Relaxed structures from a DFT study of atomic H adsorbed on Rh(111) precovered with 2.5 acac per nm²

They can include metastable forms and reference structures, such as a clean host or a free molecule. Learned potentials proposed many of the starting structures, and made any amorphous part.

A slab (C20H29O8Rh100), relaxed in rev-vdW-DF2 with the first 50 atoms held:
157
Lattice="13.4753 0 0 -6.7377 11.67 0 0 0 25" pbc="T T F"
Rh 0 1.556 6
Rh 2.695 1.556 6
Rh 5.39 1.556 6
Rh 8.085 1.556 6
Rh 10.78 1.556 6
Rh -1.347 3.89 6
Rh 1.348 3.89 6
Rh 4.043 3.89 6
Rh 6.738 3.89 6
Rh 9.433 3.89 6
Rh -2.695 6.224 6
Rh 0 6.224 6
Rh 2.695 6.224 6
Rh 5.39 6.224 6
Rh 8.085 6.224 6
Rh -4.043 8.558 6
Rh -1.347 8.558 6
Rh 1.348 8.558 6
Rh 4.043 8.558 6
Rh 6.738 8.558 6
Rh -5.39 10.892 6
Rh -2.695 10.892 6
Rh 0 10.892 6
Rh 2.695 10.892 6
Rh 5.39 10.892 6
Rh 1.348 0.778 8.2
Rh 4.043 0.778 8.2
Rh 6.738 0.778 8.2
Rh 9.433 0.778 8.2
Rh 12.128 0.778 8.2
Rh 0 3.112 8.2
Rh 2.695 3.112 8.2
Rh 5.39 3.112 8.2
Rh 8.085 3.112 8.2
Rh 10.78 3.112 8.2
Rh -1.347 5.446 8.2
Rh 1.348 5.446 8.2
Rh 4.043 5.446 8.2
Rh 6.738 5.446 8.2
Rh 9.433 5.446 8.2
Rh -2.695 7.78 8.2
Rh 0 7.78 8.2
Rh 2.695 7.78 8.2
Rh 5.39 7.78 8.2
Rh 8.085 7.78 8.2
Rh -4.043 10.114 8.2
Rh -1.347 10.114 8.2
Rh 1.348 10.114 8.2
Rh 4.043 10.114 8.2
Rh 6.738 10.114 8.2
Rh 9.425 2.329 10.348
Rh 12.12 2.333 10.343
Rh -2.699 4.674 10.343
Rh 1.346 6.997 10.338
Rh 0.006 0.012 10.383
Rh 2.699 0 10.351
Rh 10.775 0.005 10.364
Rh 1.328 2.326 10.382
Rh 4.034 2.335 10.377
Rh 6.728 2.358 10.408
Rh -0.013 4.662 10.37
Rh 2.691 4.674 10.397
Rh 5.38 4.661 10.361
Rh 8.095 4.66 10.37
Rh -4.017 7.017 10.403
Rh -1.356 7.006 10.368
Rh 4.047 6.984 10.398
Rh 6.748 7 10.355
Rh -5.386 9.333 10.379
Rh -2.693 9.327 10.433
Rh -0.009 9.335 10.358
Rh 2.69 9.327 10.377
Rh 5.411 9.328 10.379
Rh -1.346 11.666 10.412
Rh 1.324 11.661 10.379
Rh 8.086 1.556 12.517
Rh 1.342 3.885 12.504
Rh 9.407 3.868 12.514
Rh 0.006 6.205 12.473
Rh 5.351 6.188 12.53
Rh 8.115 6.21 12.54
Rh 4.075 8.545 12.514
Rh -5.401 10.918 12.521
Rh 2.679 10.925 12.535
Rh 5.409 10.891 12.529
Rh 10.774 1.533 12.59
Rh -0.035 1.553 12.602
Rh 2.684 1.576 12.592
Rh 5.372 1.566 12.614
Rh -1.327 3.926 12.574
Rh 4.002 3.872 12.59
Rh 6.74 3.9 12.592
Rh -2.671 6.206 12.613
Rh 2.677 6.252 12.615
Rh -4.048 8.531 12.603
Rh -1.341 8.592 12.613
Rh 1.401 8.553 12.59
Rh -2.724 10.894 12.555
Rh 0.011 10.892 12.61
Rh 6.741 8.539 12.699
H 4.055 10.129 13.494
O 6.301 5.316 14.23
C 11.066 3.3 14.385
C 0.27 8.011 14.395
O -3.498 11.309 14.414
H 9.979 3.502 14.544
C 7.34 6.194 14.492
C 3.289 0.98 14.568
O -0.734 1.543 14.563
C 4.716 1.495 14.633
C 11.447 1.887 14.622
O -2.189 5.689 14.587
O 2.324 6.765 14.588
H -0.204 7.024 14.567
C 6.822 7.586 14.625
O -4.488 8.624 14.6
O -0.193 10.385 14.6
O 4.185 3.819 14.689
C -1.594 4.497 14.661
C 1.731 7.955 14.657
C -0.622 9.138 14.726
C 7.69 8.708 14.822
H 5.376 0.753 15.111
H 5.823 7.65 15.078
C 4.848 2.847 15.153
H 0.411 5.078 15.275
H -5.884 10.82 15.253
H 1.287 1.165 15.398
H 8.487 4.641 15.444
H 10.798 0.028 15.503
H 9.556 1.315 15.531
H 3.449 8.958 15.465
H 1.938 9.931 15.534
C 10.632 1.107 15.631
C 2.308 1.504 15.601
H 2.308 2.601 15.636
C -0.411 4.417 15.596
C 8.266 5.708 15.585
H 9.205 6.272 15.596
C 2.362 8.924 15.627
H -0.031 3.392 15.669
H -2.074 7.883 15.719
H -2.503 9.624 15.659
H 6.13 9.903 15.735
C 7.225 9.87 15.661
C -1.681 8.906 15.769
H 6.709 2.653 16.183
C 5.71 3.083 16.358
H 2.615 1.116 16.593
H 10.957 1.393 16.649
H 5.79 4.153 16.571
H -0.746 4.757 16.593
H 7.759 5.83 16.561
H 2.182 8.548 16.651
H 7.654 9.756 16.673
H -1.208 9.055 16.759
H 5.279 2.552 17.223

A slab (C20H29O8Rh100), relaxed in rev-vdW-DF2 with the first 50 atoms held:
157
Lattice="13.4753 0 0 -6.7377 11.67 0 0 0 25" pbc="T T F"
Rh 0 1.556 6
Rh 2.695 1.556 6
Rh 5.39 1.556 6
Rh 8.085 1.556 6
Rh 10.78 1.556 6
Rh -1.347 3.89 6
Rh 1.348 3.89 6
Rh 4.043 3.89 6
Rh 6.738 3.89 6
Rh 9.433 3.89 6
Rh -2.695 6.224 6
Rh 0 6.224 6
Rh 2.695 6.224 6
Rh 5.39 6.224 6
Rh 8.085 6.224 6
Rh -4.043 8.558 6
Rh -1.347 8.558 6
Rh 1.348 8.558 6
Rh 4.043 8.558 6
Rh 6.738 8.558 6
Rh -5.39 10.892 6
Rh -2.695 10.892 6
Rh 0 10.892 6
Rh 2.695 10.892 6
Rh 5.39 10.892 6
Rh 1.348 0.778 8.2
Rh 4.043 0.778 8.2
Rh 6.738 0.778 8.2
Rh 9.433 0.778 8.2
Rh 12.128 0.778 8.2
Rh 0 3.112 8.2
Rh 2.695 3.112 8.2
Rh 5.39 3.112 8.2
Rh 8.085 3.112 8.2
Rh 10.78 3.112 8.2
Rh -1.347 5.446 8.2
Rh 1.348 5.446 8.2
Rh 4.043 5.446 8.2
Rh 6.738 5.446 8.2
Rh 9.433 5.446 8.2
Rh -2.695 7.78 8.2
Rh 0 7.78 8.2
Rh 2.695 7.78 8.2
Rh 5.39 7.78 8.2
Rh 8.085 7.78 8.2
Rh -4.043 10.114 8.2
Rh -1.347 10.114 8.2
Rh 1.348 10.114 8.2
Rh 4.043 10.114 8.2
Rh 6.738 10.114 8.2
Rh 8.097 0.003 10.35
Rh 13.468 0.004 10.348
Rh 5.383 4.673 10.331
Rh -4.043 11.668 10.346
Rh 10.77 0.013 10.368
Rh -1.332 2.335 10.442
Rh 1.359 2.338 10.37
Rh 4.065 2.323 10.384
Rh 6.739 2.34 10.362
Rh 9.454 2.347 10.383
Rh -2.689 4.677 10.358
Rh -0.002 4.668 10.379
Rh 2.703 4.672 10.39
Rh 8.075 4.665 10.357
Rh -4.035 7.035 10.395
Rh -1.33 7.003 10.368
Rh 1.345 6.994 10.415
Rh 4.032 7.007 10.367
Rh 6.763 6.988 10.381
Rh -2.692 9.348 10.369
Rh 2.7 9.344 10.402
Rh 5.377 9.327 10.366
Rh -5.389 9.353 10.389
Rh 0.009 9.356 10.388
Rh -1.353 11.665 10.357
Rh 5.402 1.516 12.531
Rh 8.083 1.562 12.53
Rh 1.357 3.905 12.522
Rh 4.022 3.863 12.533
Rh 9.342 3.877 12.502
Rh -1.353 8.548 12.514
Rh 6.716 8.534 12.505
Rh 1.324 8.572 12.517
Rh -5.482 10.866 12.524
Rh 5.352 10.876 12.493
Rh -0.002 1.499 12.618
Rh 2.684 1.549 12.569
Rh 10.746 1.574 12.566
Rh 6.653 3.92 12.559
Rh -0.023 6.24 12.63
Rh 8.078 6.208 12.576
Rh -2.704 6.281 12.582
Rh 5.376 6.252 12.552
Rh -4.083 8.602 12.599
Rh 4.029 8.555 12.588
Rh -2.712 10.896 12.634
Rh -0.034 10.867 12.55
Rh -1.411 3.934 12.661
Rh 2.696 6.229 12.726
Rh 2.685 10.91 12.679
H -0.034 3.084 13.495
O 9.052 5.03 14.232
O 1.038 0.317 14.32
O 6.562 0.346 14.309
O 5.172 4.164 14.282
C 2.27 0.869 14.546
C 7.8 0.913 14.515
C 5.027 5.532 14.499
C -3.178 5.574 14.505
O -4.189 9.385 14.524
O 10.702 1.414 14.637
C -2.115 4.507 14.612
O 3.939 8.279 14.625
C -3.284 11.664 14.628
O -0.155 5.885 14.744
C 3.583 5.904 14.683
C -3.169 10.224 14.702
C 2.138 11.542 14.679
C 3.184 7.257 14.939
C 10.23 0.254 14.974
H 4.32 0.516 15.045
H -1.587 8.765 14.979
H 10.965 3.582 15.057
H 1.548 2.795 15.185
C -0.846 4.917 15.182
H 2.975 5.126 15.166
H 1.794 10.624 15.178
H 6.921 2.729 15.289
H 7.027 5.71 15.304
H 1.39 8.351 15.415
C 2.263 2.031 15.516
C 7.75 2.046 15.521
H 8.688 2.615 15.532
C 6.01 6.064 15.523
H 6.003 7.162 15.541
H -3.964 7.363 15.454
C -1.988 9.67 15.473
H 5.426 11.194 15.548
H 3.26 2.488 15.588
H -1.182 10.407 15.564
C -3.265 6.543 15.662
H -2.283 6.969 15.898
C 2.044 7.585 15.864
H 4.082 10.037 15.858
C 4.374 11.093 15.859
H 1.435 6.712 16.11
H -0.533 3.121 16.317
C -0.376 4.205 16.42
H 7.58 1.616 16.527
H 1.956 1.669 16.516
H 5.716 5.69 16.523
H 9.85 5.98 16.544
H -2.338 9.372 16.477
H 0.677 4.419 16.641
H 2.482 8.011 16.784
H 4.288 11.496 16.884
H -0.997 4.541 17.269

A slab (C20H29O8Rh100), relaxed in rev-vdW-DF2 with the first 50 atoms held:
157
Lattice="13.4753 0 0 -6.7377 11.67 0 0 0 25" pbc="T T F"
Rh 0 1.556 6
Rh 2.695 1.556 6
Rh 5.39 1.556 6
Rh 8.085 1.556 6
Rh 10.78 1.556 6
Rh -1.347 3.89 6
Rh 1.348 3.89 6
Rh 4.043 3.89 6
Rh 6.738 3.89 6
Rh 9.433 3.89 6
Rh -2.695 6.224 6
Rh 0 6.224 6
Rh 2.695 6.224 6
Rh 5.39 6.224 6
Rh 8.085 6.224 6
Rh -4.043 8.558 6
Rh -1.347 8.558 6
Rh 1.348 8.558 6
Rh 4.043 8.558 6
Rh 6.738 8.558 6
Rh -5.39 10.892 6
Rh -2.695 10.892 6
Rh 0 10.892 6
Rh 2.695 10.892 6
Rh 5.39 10.892 6
Rh 1.348 0.778 8.2
Rh 4.043 0.778 8.2
Rh 6.738 0.778 8.2
Rh 9.433 0.778 8.2
Rh 12.128 0.778 8.2
Rh 0 3.112 8.2
Rh 2.695 3.112 8.2
Rh 5.39 3.112 8.2
Rh 8.085 3.112 8.2
Rh 10.78 3.112 8.2
Rh -1.347 5.446 8.2
Rh 1.348 5.446 8.2
Rh 4.043 5.446 8.2
Rh 6.738 5.446 8.2
Rh 9.433 5.446 8.2
Rh -2.695 7.78 8.2
Rh 0 7.78 8.2
Rh 2.695 7.78 8.2
Rh 5.39 7.78 8.2
Rh 8.085 7.78 8.2
Rh -4.043 10.114 8.2
Rh -1.347 10.114 8.2
Rh 1.348 10.114 8.2
Rh 4.043 10.114 8.2
Rh 6.738 10.114 8.2
Rh 8.085 0.002 10.349
Rh 0.001 4.659 10.338
Rh -4.043 7.013 10.332
Rh 6.729 7.002 10.334
Rh 5.392 0.004 10.362
Rh 1.356 2.325 10.382
Rh 4.055 2.336 10.358
Rh 6.751 2.327 10.428
Rh 9.431 2.347 10.363
Rh 12.118 2.332 10.41
Rh 2.713 4.67 10.373
Rh 5.379 4.665 10.428
Rh 8.08 4.66 10.363
Rh 10.784 4.654 10.389
Rh -1.336 6.995 10.357
Rh 1.351 6.994 10.353
Rh 4.032 7.012 10.416
Rh 0.021 9.323 10.38
Rh 2.696 9.311 10.386
Rh 5.39 9.344 10.391
Rh -2.692 9.354 10.365
Rh 8.064 9.355 10.404
Rh -4.041 11.668 10.359
Rh 4.047 11.665 10.357
Rh 6.734 11.658 10.417
Rh -0.02 1.561 12.514
Rh 5.434 1.561 12.534
Rh 10.765 1.619 12.531
Rh 1.331 3.875 12.483
Rh 5.369 6.243 12.536
Rh 8.118 6.229 12.524
Rh -2.729 6.262 12.485
Rh -4.046 8.546 12.5
Rh -1.367 8.536 12.521
Rh 0.009 10.894 12.523
Rh 2.667 10.878 12.521
Rh 2.676 1.599 12.598
Rh 8.087 1.55 12.59
Rh -1.352 3.912 12.613
Rh 4.019 3.878 12.632
Rh 9.412 3.933 12.603
Rh -0.071 6.215 12.576
Rh 2.682 6.249 12.59
Rh 1.329 8.535 12.618
Rh 6.758 8.517 12.574
Rh 4.029 8.604 12.585
Rh -5.382 10.886 12.621
Rh -2.725 10.87 12.647
Rh 6.733 3.931 12.655
Rh 5.38 10.93 12.699
H -1.296 10.082 13.504
O 9.518 1.227 14.219
O 6.258 7.051 14.267
C 3.733 0.944 14.412
C 1.018 5.61 14.368
H 1.451 4.597 14.521
C 7.353 6.234 14.47
C 3.009 11.554 14.468
H 4.828 1.113 14.573
O 3.624 3.333 14.619
O -1.075 4.453 14.579
C 6.938 4.796 14.627
C -0.435 5.617 14.646
O 1.555 7.952 14.591
O 4.285 8.916 14.604
O -4.747 10.92 14.587
C 4.474 11.297 14.627
C 2.966 2.172 14.682
O 9.15 3.881 14.693
C 1.967 6.695 14.688
C -3.446 11.222 14.676
C 4.958 9.982 14.929
H 11.757 0.458 15.098
C 7.924 3.833 15.059
H 5.949 4.683 15.096
H 8.621 7.83 15.199
H 1.028 11.218 15.246
H 0.976 2.808 15.311
H -2.099 6.814 15.274
H 9.234 6.178 15.538
C 8.334 6.803 15.476
H 2.165 9.871 15.537
C 2.07 10.963 15.496
C 1.784 2.131 15.625
C -1.053 6.636 15.568
H 3.886 7.056 15.614
H -0.502 7.584 15.558
H -2.835 9.362 15.589
H 1.373 1.117 15.697
H 3.323 5.344 15.685
C 3.018 6.398 15.731
H 6.61 8.883 15.748
C -2.713 10.442 15.748
H -1.64 10.681 15.767
C 6.069 9.816 15.926
H 6.767 10.662 15.904
H 8.165 1.945 16.052
H 6.474 2.592 16.064
C 7.543 2.842 16.124
H 7.852 6.832 16.473
H 2.31 11.389 16.49
H 2.134 2.459 16.62
H -1.056 6.218 16.591
H 2.566 6.591 16.723
H -3.152 10.702 16.729
H 5.606 9.763 16.928
H 7.722 3.316 17.105

A slab (C20H29O8Rh100), relaxed in rev-vdW-DF2 with the first 50 atoms held:
157
Lattice="13.4753 0 0 -6.7377 11.67 0 0 0 25" pbc="T T F"
Rh 0 1.556 6
Rh 2.695 1.556 6
Rh 5.39 1.556 6
Rh 8.085 1.556 6
Rh 10.78 1.556 6
Rh -1.347 3.89 6
Rh 1.348 3.89 6
Rh 4.043 3.89 6
Rh 6.738 3.89 6
Rh 9.433 3.89 6
Rh -2.695 6.224 6
Rh 0 6.224 6
Rh 2.695 6.224 6
Rh 5.39 6.224 6
Rh 8.085 6.224 6
Rh -4.043 8.558 6
Rh -1.347 8.558 6
Rh 1.348 8.558 6
Rh 4.043 8.558 6
Rh 6.738 8.558 6
Rh -5.39 10.892 6
Rh -2.695 10.892 6
Rh 0 10.892 6
Rh 2.695 10.892 6
Rh 5.39 10.892 6
Rh 1.348 0.778 8.2
Rh 4.043 0.778 8.2
Rh 6.738 0.778 8.2
Rh 9.433 0.778 8.2
Rh 12.128 0.778 8.2
Rh 0 3.112 8.2
Rh 2.695 3.112 8.2
Rh 5.39 3.112 8.2
Rh 8.085 3.112 8.2
Rh 10.78 3.112 8.2
Rh -1.347 5.446 8.2
Rh 1.348 5.446 8.2
Rh 4.043 5.446 8.2
Rh 6.738 5.446 8.2
Rh 9.433 5.446 8.2
Rh -2.695 7.78 8.2
Rh 0 7.78 8.2
Rh 2.695 7.78 8.2
Rh 5.39 7.78 8.2
Rh 8.085 7.78 8.2
Rh -4.043 10.114 8.2
Rh -1.347 10.114 8.2
Rh 1.348 10.114 8.2
Rh 4.043 10.114 8.2
Rh 6.738 10.114 8.2
Rh 6.734 2.334 10.349
Rh 9.432 2.334 10.349
Rh -1.346 7.004 10.336
Rh 6.737 6.996 10.33
Rh 0.007 0.02 10.384
Rh 2.704 0.015 10.397
Rh 8.088 0.013 10.401
Rh 10.777 0.006 10.373
Rh 1.359 2.344 10.353
Rh 4.032 2.344 10.365
Rh 12.12 2.33 10.355
Rh -2.668 4.652 10.388
Rh 0.011 4.676 10.367
Rh 2.716 4.681 10.393
Rh 5.405 4.65 10.413
Rh 8.097 4.682 10.395
Rh -4.036 6.994 10.404
Rh 1.355 6.987 10.393
Rh 4.039 7.013 10.371
Rh -5.378 9.334 10.376
Rh -2.701 9.339 10.359
Rh 0.006 9.329 10.353
Rh 5.402 9.336 10.387
Rh 2.708 9.357 10.418
Rh -1.368 11.662 10.362
Rh -0.036 1.528 12.535
Rh 5.359 1.541 12.491
Rh 8.007 1.545 12.534
Rh -1.322 3.855 12.541
Rh 1.358 3.916 12.545
Rh -2.693 6.189 12.519
Rh 5.359 6.212 12.544
Rh 1.331 8.55 12.514
Rh 6.754 8.563 12.526
Rh -5.417 10.909 12.504
Rh -0.06 10.895 12.525
Rh 5.391 10.878 12.514
Rh 10.766 1.562 12.637
Rh 4.026 3.902 12.569
Rh 6.734 3.855 12.575
Rh 9.425 3.901 12.566
Rh 8.031 6.242 12.582
Rh -0.051 6.272 12.576
Rh 2.67 6.271 12.606
Rh -1.36 8.578 12.571
Rh -2.714 10.889 12.598
Rh 2.683 10.939 12.644
Rh 2.681 1.572 12.675
Rh -4.021 8.578 12.681
Rh 4.065 8.574 12.73
H 1.201 10.03 13.488
O -0.214 2.702 14.269
O 7.819 2.679 14.328
O -1.595 6.469 14.286
O 7.123 7.298 14.261
C 1.038 3.233 14.512
C 5.825 6.824 14.488
C -1.778 7.83 14.505
O 9.352 0.052 14.585
C 10.234 2.338 14.633
C 9.051 3.217 14.563
O 3.947 3.643 14.6
O 2.81 6.714 14.628
C 4.879 7.971 14.642
C -3.228 8.168 14.645
O -2.925 10.557 14.615
C 10.356 0.9 14.742
C 2.077 2.158 14.665
C -3.699 9.508 14.829
C 3.446 2.494 14.938
C 3.475 7.815 14.902
H 11.104 2.867 15.032
H -3.851 7.372 15.072
H 5.34 8.855 15.103
H 5.152 11.081 15.058
H 1.71 1.246 15.157
H 8.379 5.169 15.235
H -5.512 10.617 15.206
H 6.268 4.84 15.284
H 0.201 5.048 15.33
H 0.179 7.973 15.363
C 11.538 0.353 15.518
H 5.355 1.688 15.502
C 9.074 4.377 15.538
C -0.828 8.369 15.55
H 1.846 9.123 15.475
H -0.808 9.467 15.547
H 12.373 1.062 15.561
C 0.996 4.324 15.559
H 10.085 4.804 15.603
H 1.952 4.856 15.624
C 5.753 5.767 15.567
C -4.937 9.783 15.645
H 7.893 8.899 15.717
C 4.306 1.655 15.837
H 4.709 5.514 15.777
H 3.963 0.616 15.888
C 2.807 8.764 15.86
H 3.432 9.636 16.077
H 11.198 0.122 16.543
H 0.771 3.856 16.538
H 8.773 4.011 16.538
H 6.225 6.175 16.482
H -1.157 8.02 16.548
H -4.617 10.091 16.657
H 4.267 2.108 16.844
H 2.615 8.209 16.795
